Relaxed structures from a DFT study of an O vacancy in amorphous In-Ga oxide (In:Ga = 3:1)

They can include metastable forms and reference structures, such as a clean host or a free molecule. Learned potentials proposed many of the starting structures, and made any amorphous part.

A periodic cell (Ga18In54O107), relaxed in HSE06:
179
Lattice="13.2593 0 0 0 13.2593 0 0 0 13.2593" pbc="T T T"
In 5.135 10.297 0.035
O 1.539 7.739 0.086
O 9.742 12.438 0.096
In 4.654 1.118 0.412
Ga 5.552 4.503 0.426
In 8.504 10.62 0.479
O 13.218 13.112 0.523
In 3.394 6.992 0.573
O 1.412 2.214 0.724
O 0.141 4.831 0.731
O 5.319 6.252 0.843
O 11.436 6.864 0.784
Ga 1.796 4.038 0.917
O 10.348 9.754 1.019
In 11.525 11.61 1.016
O 7.306 4.131 1.069
Ga 1.251 11.776 1.059
O 10.165 4.549 1.19
O 8.757 6.754 1.299
In 6.829 7.529 1.272
O 4.85 3.108 1.386
O 6.39 0.512 1.515
O 11.802 2.168 1.51
O 0.014 10.588 1.73
O 8.871 1.162 1.952
O 4.719 10.65 1.993
Ga 8.546 5.026 2.218
In 10.427 8.062 2.234
In 0.23 1.171 2.295
In 7.142 2.344 2.261
In 12.02 5.216 2.28
O 7.918 11.237 2.374
Ga 3.283 0.456 2.499
O 2.508 4.657 2.52
O 1.677 12.806 2.528
O 3.153 7.495 2.622
In 6.011 12.045 2.833
In 10.36 2.398 2.942
O 11.12 12.501 2.899
O 6.174 8.351 2.98
O 0.197 6.481 3.217
O 8.634 3.529 3.34
In 9.026 12.747 3.272
O 2.627 1.955 3.434
In 4.091 3.455 3.375
Ga 1.991 6.24 3.354
In 4.21 9.129 3.441
O 10.697 6.391 3.603
O 11.417 9.124 3.736
O 11.723 3.811 3.764
O 7.646 5.867 3.787
In 0.036 10.169 3.785
O 4.373 13.035 3.856
O 6.069 2.539 4
O 2.255 9.988 4.206
O 12.788 1.263 4.252
O 5.032 4.988 4.377
O 8.672 8.223 4.398
O 7.072 12.923 4.421
O 10.038 1.056 4.537
Ga 6.904 7.55 4.502
Ga 11.602 13.071 4.714
In 6.914 4.223 5.039
In 12.415 6.932 4.968
In 9.891 9.743 4.963
O 4.832 10.405 4.996
Ga 12.656 2.991 5.09
O 2.385 6.15 5.147
O 9.479 11.711 5.097
O 12.788 11.678 5.091
Ga 2.353 1.838 5.33
In 9.297 6.234 5.264
O 5.171 7.73 5.286
In 3.368 11.853 5.319
O 1.175 3.231 5.391
O 0.185 8.677 5.395
In 5.746 1.034 5.475
Ga 4.202 6.18 5.469
O 2.029 0.136 5.818
O 4.075 2.32 5.781
Ga 1.851 9.171 5.864
O 8.792 4.112 6.057
In 9.456 2.086 6.193
O 12.934 5.311 6.231
In 7.721 12.011 6.238
O 7.455 6.639 6.333
O 11.468 2.895 6.506
O 10.855 6.97 6.452
O 11.553 0.031 6.731
O 4.967 12.708 6.663
O 7.613 0.844 6.755
In 1.614 4.789 6.798
In 5.16 9.398 6.795
O 7.209 10.07 6.834
O 1.978 10.87 6.774
O 6.343 3.383 6.931
In 0.471 12.512 6.857
O 3.079 8.463 7.012
O 10.33 9.819 6.964
O 4.001 5.382 7.116
In 11.438 4.9 7.606
In 4.411 3.362 7.665
O 2.346 3.08 7.816
In 11.564 8.45 7.949
In 10.929 11.669 7.964
Ga 7.1 6.947 8.117
In 7.902 3.802 8.244
O 8.814 11.954 8.2
In 11.748 1.6 8.335
O 9.593 1.959 8.279
O 5.481 7.895 8.321
O 0.346 8.581 8.325
O 12.966 11.258 8.371
Ga 4.577 12.406 8.41
O 0.394 0.709 8.54
In 3.466 6.92 8.471
In 8.562 9.803 8.456
O 4.404 10.542 8.499
O 9.603 4.884 8.596
O 1.666 5.88 8.585
In 1.972 9.942 8.653
In 8.091 0.66 8.927
O 12.289 3.53 8.973
O 6.82 5.421 9.127
O 11.668 6.612 9.118
O 8.479 7.762 9.107
O 3.05 12.988 9.204
In 2.136 1.65 9.328
O 10.626 9.734 9.434
O 5.966 13.221 9.475
O 4.272 2.545 9.614
In 0.398 7.068 9.708
O 11.206 13.035 9.704
O 7.231 2.491 9.818
O 2.898 8.47 9.968
O 7.018 9.985 9.985
O 4.093 5.778 10.131
In 4.975 9.107 10.144
In 9.906 6.054 10.212
In 13.158 12.223 10.227
O 1.567 10.782 10.529
Ga 5.478 1.564 10.594
Ga 5.845 5.803 10.657
In 12.898 3.901 10.842
O 1.58 2.955 10.903
In 6.666 11.797 10.908
O 8.31 13.109 10.895
In 2.732 4.61 10.993
O 6.161 7.543 11.088
O 0.802 5.628 11.194
O 1.208 0.243 11.26
In 7.985 8.509 11.269
O 4.719 10.93 11.303
In 10.118 12.192 11.285
In 2.978 12.278 11.265
O 12.987 8.257 11.42
In 11.162 9.293 11.451
O 4.202 0.623 11.718
O 9.874 7.558 11.746
O 9.199 10.25 11.692
In 7.73 3.395 11.754
O 8.655 5.285 11.785
O 12.344 2.171 11.875
O 5.857 4.425 11.866
O 11.292 4.959 11.878
O 11.945 11.245 11.872
In 1.985 9.26 12.007
O 6.406 1.738 12.295
O 9.179 2.161 12.495
Ga 0.53 1.301 12.586
O 3.97 8.684 12.705
In 13.155 6.626 12.861
O 6.813 11.802 12.97
In 10.915 3.021 13.097
O 3.03 4.917 13.06
Ga 9.963 5.995 13.06
O 2.409 11.158 13.077
In 8.026 0.5 13.221
O 7.063 9.09 13.231
